Relaxed structures from a DFT study of N at the Σ3 (112)[1-10] symmetric tilt grain boundary in fcc Cu

They can include metastable forms and reference structures, such as a clean host or a free molecule. Learned potentials proposed many of the starting structures, and made any amorphous part.

A periodic cell (Cu232N), relaxed in r2SCAN with the first 20 atoms held:
233
Lattice="5.0567 6.1932 0 -5.0567 6.1932 0 0 0 42.5377" pbc="T T T"
Cu 0 0.061 0.922
Cu -1.264 4.151 0.874
Cu 1.264 4.15 0.874
Cu -2.528 6.254 0.922
Cu 0 6.254 0.922
Cu 2.528 6.254 0.922
Cu -1.264 10.344 0.874
Cu 1.264 10.344 0.874
Cu -2.529 3.63 40.982
Cu 0 3.63 40.982
Cu 2.529 3.63 40.982
Cu 0 9.823 40.982
Cu -3.793 5.758 41.424
Cu -1.264 5.758 41.424
Cu 1.264 5.758 41.424
Cu 3.793 5.758 41.424
Cu -1.264 1.926 42.401
Cu 1.264 1.926 42.401
Cu -1.264 8.119 42.401
Cu 1.264 8.119 42.401
Cu 0.001 2.323 2.02
Cu -2.527 8.516 2.02
Cu 0.001 8.516 2.02
Cu 2.53 8.516 2.02
Cu -3.791 6.566 2.95
Cu -1.263 6.566 2.949
Cu 1.265 6.566 2.949
Cu 3.793 6.567 2.949
Cu -2.527 4.481 3.239
Cu 0.002 4.481 3.237
Cu 2.531 4.481 3.239
Cu 0.002 10.674 3.237
Cu -1.262 2.51 4.202
Cu 1.265 2.51 4.202
Cu -1.263 8.703 4.202
Cu 1.266 8.703 4.202
Cu 0 0.452 5.018
Cu -2.528 6.645 5.018
Cu 0 6.645 5.017
Cu 2.529 6.645 5.018
Cu -1.265 4.58 5.549
Cu 1.263 4.58 5.549
Cu -1.264 10.773 5.55
Cu 1.262 10.773 5.55
Cu -0.001 2.54 6.383
Cu -2.53 8.733 6.383
Cu -0.001 8.733 6.384
Cu 2.528 8.733 6.383
Cu -3.795 6.659 7.141
Cu -1.266 6.659 7.14
Cu 1.262 6.659 7.14
Cu 3.79 6.659 7.141
Cu -2.533 4.596 7.786
Cu -0.005 4.596 7.787
Cu 2.524 4.596 7.786
Cu -0.004 10.789 7.79
Cu -1.268 2.539 8.564
Cu 1.259 2.539 8.565
Cu -1.269 8.732 8.563
Cu 1.261 8.732 8.563
Cu -0.006 0.468 9.3
Cu -2.534 6.661 9.299
Cu -0.006 6.661 9.299
Cu 2.523 6.662 9.299
Cu -1.271 4.599 9.992
Cu 1.257 4.599 9.992
Cu -1.273 10.792 9.994
Cu 1.259 10.791 9.994
Cu -0.007 2.536 10.748
Cu -2.536 8.729 10.746
Cu -0.007 8.729 10.742
Cu 2.522 8.73 10.746
Cu -3.8 6.662 11.473
Cu -1.273 6.663 11.472
Cu 1.256 6.663 11.471
Cu 3.784 6.663 11.473
Cu -2.536 4.598 12.185
Cu -0.01 4.598 12.181
Cu 2.517 4.598 12.185
Cu -0.01 10.791 12.181
Cu -1.274 2.533 12.934
Cu 1.255 2.534 12.934
Cu -1.274 8.727 12.929
Cu 1.254 8.727 12.929
Cu -0.011 0.469 13.65
Cu -2.538 6.661 13.649
Cu -0.011 6.66 13.649
Cu 2.517 6.661 13.649
Cu -1.273 4.594 14.369
Cu 1.25 4.594 14.369
Cu -1.276 10.789 14.365
Cu 1.252 10.789 14.365
Cu -0.012 2.534 15.13
Cu -2.538 8.725 15.124
Cu -0.012 8.725 15.122
Cu 2.514 8.725 15.124
Cu -3.803 6.666 15.823
Cu -1.276 6.662 15.825
Cu 1.249 6.662 15.824
Cu 3.777 6.666 15.822
Cu -2.542 4.595 16.539
Cu 2.513 4.595 16.539
Cu -0.015 10.784 16.543
Cu -0.014 4.598 16.555
Cu -1.284 2.532 17.331
Cu 1.255 2.531 17.331
Cu -1.276 8.723 17.325
Cu 1.246 8.723 17.325
Cu -0.016 0.456 17.97
Cu -2.532 6.655 17.989
Cu -0.016 6.67 17.991
Cu 2.501 6.656 17.988
Cu -1.281 4.59 18.728
Cu 1.249 4.59 18.729
Cu -1.283 10.764 18.721
Cu 1.25 10.765 18.72
Cu -0.016 2.583 19.551
Cu -2.513 8.738 19.57
Cu -0.015 8.718 19.606
Cu 2.482 8.739 19.568
Cu -3.747 6.599 20.096
Cu -1.267 6.625 20.136
Cu 1.234 6.626 20.136
Cu 3.714 6.597 20.095
N -0.018 1.416 21.124
Cu -1.296 4.125 21.129
Cu 1.265 4.125 21.129
Cu -1.288 10.265 21.131
Cu 1.256 10.266 21.13
Cu -2.526 5.995 22.12
Cu -0.017 6.013 22.112
Cu 2.492 5.996 22.12
Cu -0.017 12.12 22.132
Cu -1.271 8.111 22.366
Cu 1.236 8.111 22.365
Cu -1.332 1.936 22.469
Cu 1.298 1.936 22.469
Cu -2.558 3.879 23.354
Cu -0.017 3.894 23.365
Cu 2.523 3.879 23.355
Cu -0.017 10.058 23.358
Cu -3.806 5.917 24.203
Cu -1.281 5.925 24.19
Cu 1.247 5.925 24.19
Cu 3.773 5.917 24.204
Cu -0.016 1.793 24.74
Cu -2.537 7.992 24.704
Cu -0.016 7.988 24.707
Cu 2.504 7.992 24.703
Cu -1.283 3.822 25.544
Cu 1.252 3.822 25.545
Cu -1.276 10.014 25.555
Cu 1.245 10.013 25.555
Cu -2.54 5.887 26.31
Cu -0.015 5.888 26.303
Cu 2.51 5.887 26.31
Cu -0.014 12.082 26.32
Cu -1.277 7.943 26.949
Cu 1.25 7.942 26.949
Cu -1.283 1.751 26.952
Cu 1.256 1.751 26.952
Cu -2.541 3.8 27.726
Cu -0.013 3.798 27.723
Cu 2.514 3.801 27.727
Cu -0.013 9.993 27.733
Cu -3.803 5.861 28.466
Cu -1.274 5.86 28.464
Cu 1.249 5.86 28.463
Cu 3.778 5.861 28.466
Cu -0.011 1.725 29.153
Cu -2.538 7.92 29.156
Cu -0.011 7.918 29.154
Cu 2.516 7.919 29.155
Cu -1.275 3.778 29.906
Cu 1.253 3.779 29.906
Cu -1.276 9.972 29.907
Cu 1.255 9.972 29.907
Cu -2.537 5.839 30.634
Cu -0.01 5.838 30.636
Cu 2.517 5.839 30.634
Cu -0.01 12.03 30.634
Cu -1.273 1.702 31.343
Cu 1.255 1.701 31.344
Cu -1.272 7.895 31.345
Cu 1.254 7.895 31.344
Cu -2.537 3.758 32.087
Cu -0.009 3.757 32.087
Cu 2.52 3.759 32.087
Cu -0.009 9.95 32.087
Cu -3.8 5.814 32.811
Cu -1.272 5.814 32.812
Cu 1.256 5.814 32.812
Cu 3.785 5.814 32.81
Cu -0.007 1.68 33.525
Cu -2.535 7.874 33.523
Cu -0.007 7.873 33.525
Cu 2.521 7.873 33.523
Cu -1.27 3.736 34.274
Cu 1.258 3.736 34.274
Cu -1.27 9.929 34.275
Cu 1.257 9.929 34.274
Cu -2.534 5.793 34.987
Cu -0.005 5.792 34.988
Cu 2.523 5.792 34.987
Cu -0.005 11.986 34.987
Cu -1.269 1.659 35.698
Cu 1.26 1.66 35.699
Cu -1.269 7.853 35.699
Cu 1.26 7.852 35.699
Cu -2.532 3.715 36.472
Cu -0.004 3.714 36.472
Cu 2.525 3.714 36.472
Cu -0.004 9.908 36.473
Cu -3.795 5.767 37.158
Cu -1.267 5.767 37.158
Cu 1.262 5.766 37.158
Cu 3.79 5.767 37.158
Cu -0.002 1.639 37.864
Cu -2.53 7.832 37.864
Cu -0.002 7.832 37.864
Cu 2.526 7.832 37.864
Cu -1.265 3.69 38.691
Cu 1.263 3.689 38.692
Cu -1.266 9.883 38.692
Cu 1.263 9.883 38.692
Cu -2.529 5.738 39.312
Cu -0.001 5.737 39.311
Cu 2.528 5.738 39.312
Cu 0 11.931 39.311
Cu -1.264 1.615 40.017
Cu 1.264 1.615 40.017
Cu -1.264 7.808 40.017
Cu 1.264 7.808 40.017

A periodic cell (Cu232N), relaxed in r2SCAN with the first 20 atoms held:
233
Lattice="5.0567 6.1932 0 -5.0567 6.1932 0 0 0 42.5377" pbc="T T T"
Cu 0 0.061 0.922
Cu -1.264 4.151 0.874
Cu 1.264 4.15 0.874
Cu -2.528 6.254 0.922
Cu 0 6.254 0.922
Cu 2.528 6.254 0.922
Cu -1.264 10.344 0.874
Cu 1.264 10.344 0.874
Cu -2.529 3.63 40.982
Cu 0 3.63 40.982
Cu 2.529 3.63 40.982
Cu 0 9.823 40.982
Cu -3.793 5.758 41.424
Cu -1.264 5.758 41.424
Cu 1.264 5.758 41.424
Cu 3.793 5.758 41.424
Cu -1.264 1.926 42.401
Cu 1.264 1.926 42.401
Cu -1.264 8.119 42.401
Cu 1.264 8.119 42.401
Cu 0.001 2.331 2.023
Cu -2.527 8.524 2.022
Cu 0.002 8.524 2.023
Cu 2.529 8.524 2.022
Cu -3.791 6.585 2.957
Cu -1.263 6.585 2.957
Cu 1.265 6.585 2.957
Cu 3.794 6.585 2.957
Cu -2.526 4.5 3.231
Cu 0.002 4.5 3.23
Cu 2.53 4.5 3.23
Cu 0.002 10.694 3.23
Cu -1.263 2.542 4.207
Cu 1.266 2.542 4.206
Cu -1.262 8.736 4.205
Cu 1.266 8.736 4.206
Cu 0 0.496 5.028
Cu -2.528 6.69 5.028
Cu 0.001 6.69 5.028
Cu 2.529 6.69 5.027
Cu -1.265 4.625 5.548
Cu 1.264 4.625 5.547
Cu -1.264 10.819 5.547
Cu 1.264 10.819 5.548
Cu -0.001 2.593 6.391
Cu -2.529 8.787 6.39
Cu -0.001 8.787 6.391
Cu 2.528 8.787 6.392
Cu -3.795 6.718 7.152
Cu -1.267 6.718 7.152
Cu 1.262 6.717 7.152
Cu 3.79 6.717 7.152
Cu -2.533 4.657 7.793
Cu -0.004 4.658 7.793
Cu 2.524 4.658 7.791
Cu -0.004 10.851 7.793
Cu -1.268 2.606 8.576
Cu 1.261 2.606 8.575
Cu -1.269 8.799 8.575
Cu 1.259 8.799 8.576
Cu -0.005 0.54 9.311
Cu -2.533 6.732 9.313
Cu -0.006 6.732 9.312
Cu 2.523 6.733 9.313
Cu -3.8 4.673 10.004
Cu -1.271 4.673 10.004
Cu 1.258 4.673 10.003
Cu 3.785 4.674 10.002
Cu -0.005 2.615 10.762
Cu -2.535 8.808 10.762
Cu -0.009 8.809 10.761
Cu 2.521 8.809 10.76
Cu -3.801 6.746 11.49
Cu -1.272 6.747 11.49
Cu 1.255 6.746 11.488
Cu 3.785 6.746 11.488
Cu -2.538 4.686 12.198
Cu -0.008 4.684 12.196
Cu 2.519 4.684 12.198
Cu -0.011 10.877 12.196
Cu -1.273 2.625 12.949
Cu 1.253 8.819 12.949
Cu 1.256 2.625 12.957
Cu -1.276 8.818 12.957
Cu -0.011 0.564 13.67
Cu -2.539 6.761 13.673
Cu -0.01 6.757 13.67
Cu 2.517 6.756 13.664
Cu -3.806 4.696 14.381
Cu -1.274 4.696 14.381
Cu 1.252 4.694 14.385
Cu 3.782 4.695 14.385
Cu 2.516 8.829 15.143
Cu -0.012 2.635 15.152
Cu -2.541 8.832 15.167
Cu -0.012 8.829 15.152
Cu -3.812 6.772 15.849
Cu -1.271 6.772 15.849
Cu 1.254 6.774 15.844
Cu 3.775 6.774 15.844
Cu -2.543 4.707 16.55
Cu -0.009 4.7 16.564
Cu 2.514 4.711 16.558
Cu -0.019 10.894 16.562
Cu -1.284 2.645 17.368
Cu 1.245 2.65 17.386
Cu -1.275 8.844 17.387
Cu 1.253 8.837 17.367
Cu -0.033 0.602 18.008
Cu -2.544 6.815 17.987
Cu 0.002 6.795 18.009
Cu 2.513 6.787 18.023
Cu -1.235 4.69 18.701
Cu 1.259 4.705 18.73
Cu 3.767 4.706 18.73
Cu 1.203 10.882 18.699
Cu -0.012 2.665 19.684
Cu 2.511 8.808 19.671
Cu -2.545 8.892 19.69
Cu -0.021 8.857 19.684
N -2.545 5.31 20.085
Cu 1.252 6.733 20.166
Cu 3.771 6.734 20.166
Cu -3.856 6.805 20.153
Cu -1.235 6.805 20.152
Cu 1.256 4.366 21.134
Cu -1.292 10.56 21.133
Cu -1.233 4.313 21.188
Cu 1.196 10.507 21.186
Cu 1.241 2.146 22.141
Cu -1.278 8.339 22.141
Cu -1.284 2.112 22.174
Cu -2.546 6.234 22.233
Cu -0.007 6.223 22.228
Cu 2.511 6.215 22.214
Cu 5.029 6.224 22.227
Cu 1.246 8.305 22.172
Cu -2.548 3.935 23.325
Cu -0.014 3.941 23.315
Cu 2.51 3.952 23.307
Cu -0.024 10.136 23.314
Cu -3.811 5.879 24.253
Cu -1.283 5.879 24.254
Cu 1.249 5.88 24.259
Cu 3.771 5.88 24.258
Cu -0.018 1.769 24.529
Cu -2.548 7.97 24.479
Cu -0.02 7.963 24.528
Cu 2.509 7.963 24.535
Cu -1.28 3.728 25.502
Cu 1.248 3.725 25.495
Cu -1.286 9.919 25.494
Cu 1.243 9.923 25.502
Cu -2.546 5.775 26.324
Cu -0.018 5.775 26.324
Cu 2.511 5.777 26.329
Cu -0.018 11.968 26.324
Cu -1.28 1.648 26.847
Cu 1.251 1.647 26.834
Cu -1.286 7.841 26.832
Cu 1.246 7.842 26.846
Cu -2.546 3.683 27.686
Cu -0.014 3.682 27.687
Cu 2.512 3.683 27.685
Cu -0.02 9.875 27.686
Cu -3.809 5.756 28.447
Cu -1.28 5.757 28.447
Cu 3.778 5.755 28.45
Cu 1.248 5.756 28.45
Cu -0.011 1.624 29.087
Cu -2.543 7.818 29.089
Cu -0.017 7.818 29.087
Cu 2.514 7.817 29.09
Cu -1.278 3.679 29.87
Cu 1.251 3.679 29.872
Cu -1.278 9.873 29.872
Cu 1.25 9.872 29.87
Cu -2.541 5.748 30.607
Cu -0.014 5.747 30.61
Cu 2.516 5.748 30.609
Cu -0.012 11.941 30.61
Cu -1.274 1.616 31.299
Cu 1.253 1.616 31.302
Cu -1.275 7.81 31.302
Cu 1.252 7.81 31.299
Cu -2.539 3.678 32.057
Cu -0.011 3.677 32.058
Cu 2.517 3.677 32.058
Cu -0.011 9.87 32.058
Cu -3.802 5.741 32.786
Cu -1.274 5.741 32.786
Cu 1.254 5.741 32.787
Cu 3.782 5.741 32.786
Cu -0.009 1.613 33.495
Cu -2.537 7.806 33.495
Cu -0.009 7.806 33.495
Cu 2.52 7.806 33.492
Cu -1.272 3.675 34.251
Cu 1.256 3.675 34.251
Cu -1.272 9.868 34.251
Cu 1.256 9.868 34.251
Cu -2.536 5.738 34.968
Cu -0.007 5.738 34.968
Cu 2.521 5.738 34.968
Cu -0.007 11.931 34.967
Cu -1.271 1.611 35.678
Cu 1.258 1.611 35.68
Cu -1.27 7.803 35.68
Cu 1.259 7.803 35.678
Cu -2.534 3.673 36.455
Cu -0.005 3.672 36.455
Cu 2.523 3.672 36.455
Cu -0.005 9.865 36.455
Cu -3.797 5.731 37.145
Cu -1.268 5.731 37.145
Cu 1.26 5.731 37.145
Cu 3.788 5.731 37.145
Cu -0.003 1.609 37.853
Cu -2.532 7.802 37.854
Cu -0.003 7.802 37.853
Cu 2.525 7.802 37.853
Cu -1.266 3.668 38.68
Cu 1.262 3.668 38.68
Cu -1.266 9.861 38.681
Cu 1.262 9.861 38.68
Cu -2.53 5.72 39.307
Cu -0.002 5.72 39.307
Cu 2.527 5.72 39.307
Cu -0.001 11.914 39.306
Cu -1.265 1.607 40.013
Cu 1.263 1.606 40.013
Cu -1.264 7.799 40.013
Cu 1.263 7.799 40.013

A periodic cell (Cu232N), relaxed in r2SCAN with the first 20 atoms held:
233
Lattice="5.0567 6.1932 0 -5.0567 6.1932 0 0 0 42.5377" pbc="T T T"
Cu 0 0.061 0.922
Cu -1.264 4.151 0.874
Cu 1.264 4.15 0.874
Cu -2.528 6.254 0.922
Cu 0 6.254 0.922
Cu 2.528 6.254 0.922
Cu -1.264 10.344 0.874
Cu 1.264 10.344 0.874
Cu -2.529 3.63 40.982
Cu 0 3.63 40.982
Cu 2.529 3.63 40.982
Cu 0 9.823 40.982
Cu -3.793 5.758 41.424
Cu -1.264 5.758 41.424
Cu 1.264 5.758 41.424
Cu 3.793 5.758 41.424
Cu -1.264 1.926 42.401
Cu 1.264 1.926 42.401
Cu -1.264 8.119 42.401
Cu 1.264 8.119 42.401
Cu 0.001 2.324 2.021
Cu -2.527 8.517 2.021
Cu 0.002 8.518 2.021
Cu 2.53 8.517 2.021
Cu -3.791 6.569 2.952
Cu -1.262 6.57 2.951
Cu 1.266 6.57 2.951
Cu 3.794 6.57 2.951
Cu -2.525 4.484 3.237
Cu 0.003 4.484 3.237
Cu 2.532 4.484 3.237
Cu 0.003 10.678 3.237
Cu -1.262 2.515 4.203
Cu 1.267 2.516 4.203
Cu -1.261 8.709 4.203
Cu 1.267 8.709 4.203
Cu 0.001 0.459 5.021
Cu -2.527 6.652 5.02
Cu 0.002 6.653 5.02
Cu 2.53 6.653 5.021
Cu -1.263 4.588 5.55
Cu 1.265 4.588 5.55
Cu -1.263 10.781 5.551
Cu 1.265 10.781 5.551
Cu 0.001 2.549 6.386
Cu -2.527 8.742 6.386
Cu 0.001 8.742 6.386
Cu 2.529 8.742 6.386
Cu -3.793 6.668 7.145
Cu -1.264 6.668 7.145
Cu 1.264 6.668 7.145
Cu 3.792 6.668 7.145
Cu -2.53 4.606 7.789
Cu -0.002 4.606 7.79
Cu 2.526 4.606 7.789
Cu -0.002 10.799 7.792
Cu -1.266 2.549 8.567
Cu 1.262 2.549 8.567
Cu -1.266 8.742 8.568
Cu 1.263 8.743 8.568
Cu -0.003 0.479 9.303
Cu -2.531 6.673 9.304
Cu -0.003 6.672 9.304
Cu 2.525 6.673 9.304
Cu -1.268 4.61 9.997
Cu 1.26 4.61 9.997
Cu -1.269 10.803 9.997
Cu 1.262 10.803 9.997
Cu -0.004 2.548 10.752
Cu -2.533 8.741 10.751
Cu -0.004 8.741 10.751
Cu 2.525 8.742 10.751
Cu -3.797 6.675 11.478
Cu -1.269 6.675 11.479
Cu 1.259 6.675 11.479
Cu 3.787 6.675 11.478
Cu -2.534 4.611 12.19
Cu -0.006 4.611 12.19
Cu 2.522 4.611 12.189
Cu -0.006 10.803 12.184
Cu -1.271 2.547 12.938
Cu 1.259 2.547 12.939
Cu -1.271 8.739 12.938
Cu 1.258 8.739 12.938
Cu -0.007 0.482 13.654
Cu -2.536 6.675 13.658
Cu -0.007 6.677 13.659
Cu 2.521 6.675 13.657
Cu -1.273 4.609 14.375
Cu 1.257 4.609 14.375
Cu -1.27 10.801 14.369
Cu 1.254 10.801 14.369
Cu -0.008 2.543 15.131
Cu -2.537 8.739 15.138
Cu -0.008 8.739 15.136
Cu 2.521 8.738 15.137
Cu -3.803 6.676 15.832
Cu -1.274 6.678 15.837
Cu 1.256 6.678 15.836
Cu 3.785 6.676 15.832
Cu -2.545 4.61 16.545
Cu -0.01 4.607 16.547
Cu 2.526 4.61 16.546
Cu -0.01 10.804 16.553
Cu -1.272 2.543 17.341
Cu 1.251 2.543 17.342
Cu -1.27 8.736 17.343
Cu 1.249 8.737 17.342
Cu -0.011 0.48 18.01
Cu -2.544 6.683 18.001
Cu -0.011 6.682 18.005
Cu 2.522 6.683 18.001
Cu -1.283 4.609 18.697
Cu 1.261 4.609 18.698
Cu -1.272 10.779 18.727
Cu 1.25 10.779 18.726
Cu -0.012 2.536 19.551
Cu -2.509 8.736 19.585
Cu -0.012 8.727 19.647
Cu 2.486 8.736 19.584
Cu -3.794 6.606 20.136
Cu -1.282 6.635 20.137
Cu 1.259 6.635 20.137
Cu 3.771 6.606 20.136
Cu -1.38 4.205 21.101
Cu 1.355 4.205 21.103
Cu -1.253 10.348 21.121
Cu 1.228 10.35 21.12
N -0.013 2.914 21.478
Cu -2.536 6.042 22.13
Cu 2.511 6.042 22.13
Cu -0.012 6.064 22.122
Cu -0.012 12.204 22.124
Cu -1.267 8.159 22.294
Cu 1.242 8.16 22.291
Cu -1.329 1.884 22.45
Cu 1.305 1.885 22.452
Cu -0.013 3.895 23.34
Cu -0.012 10.073 23.344
Cu -2.573 3.89 23.355
Cu 2.548 3.889 23.356
Cu -3.804 5.934 24.194
Cu -1.272 5.915 24.193
Cu 1.247 5.915 24.193
Cu 3.78 5.934 24.194
Cu -0.012 1.795 24.738
Cu -2.524 7.986 24.694
Cu -0.012 7.989 24.668
Cu 2.5 7.987 24.693
Cu -1.277 3.821 25.53
Cu 1.253 3.82 25.531
Cu -1.272 10.017 25.539
Cu 1.249 10.017 25.538
Cu -2.539 5.884 26.309
Cu -0.011 5.89 26.305
Cu 2.517 5.885 26.309
Cu -0.011 12.081 26.31
Cu -1.279 1.752 26.942
Cu 1.26 1.752 26.943
Cu -1.271 7.943 26.93
Cu 1.252 7.944 26.93
Cu -2.538 3.795 27.717
Cu -0.009 3.799 27.717
Cu 2.519 3.795 27.717
Cu -0.009 9.99 27.719
Cu -3.801 5.859 28.461
Cu -1.273 5.857 28.455
Cu 1.255 5.858 28.455
Cu 3.784 5.859 28.461
Cu -0.008 1.725 29.145
Cu -2.533 7.915 29.145
Cu -0.008 7.916 29.144
Cu 2.518 7.915 29.144
Cu -1.273 3.776 29.899
Cu 1.257 3.777 29.899
Cu -1.272 9.97 29.899
Cu 1.257 9.97 29.899
Cu -2.533 5.835 30.628
Cu -0.007 5.836 30.627
Cu 2.52 5.836 30.628
Cu -0.007 12.03 30.63
Cu -1.27 1.7 31.335
Cu 1.259 1.7 31.335
Cu -1.27 7.894 31.338
Cu 1.258 7.894 31.338
Cu -2.534 3.756 32.082
Cu -0.006 3.756 32.081
Cu 2.522 3.756 32.082
Cu -0.006 9.95 32.081
Cu -3.796 5.813 32.805
Cu -1.269 5.813 32.806
Cu 1.259 5.813 32.806
Cu 3.787 5.813 32.805
Cu -0.004 1.679 33.518
Cu -2.533 7.872 33.519
Cu -0.004 7.872 33.519
Cu 2.525 7.871 33.519
Cu -1.268 3.734 34.269
Cu 1.26 3.734 34.27
Cu -1.268 9.927 34.27
Cu 1.26 9.927 34.269
Cu -2.531 5.791 34.983
Cu -0.003 5.791 34.983
Cu 2.525 5.791 34.983
Cu -0.002 11.984 34.981
Cu -1.266 1.658 35.696
Cu 1.262 1.658 35.696
Cu -1.267 7.851 35.695
Cu 1.263 7.851 35.695
Cu -2.53 3.713 36.469
Cu -0.002 3.713 36.469
Cu 2.527 3.713 36.469
Cu -0.002 9.906 36.469
Cu -3.794 5.766 37.154
Cu -1.265 5.766 37.155
Cu 1.263 5.765 37.155
Cu 3.792 5.765 37.154
Cu 0 1.638 37.863
Cu -2.529 7.831 37.862
Cu 0 7.831 37.861
Cu 2.528 7.831 37.862
Cu -1.264 3.688 38.69
Cu 1.265 3.688 38.69
Cu -1.264 9.882 38.69
Cu 1.264 9.882 38.69
Cu -2.528 5.737 39.31
Cu 0.001 5.737 39.31
Cu 2.529 5.737 39.31
Cu 0.001 11.93 39.31
Cu -1.263 1.614 40.016
Cu 1.266 1.614 40.017
Cu -1.262 7.808 40.016
Cu 1.266 7.808 40.016
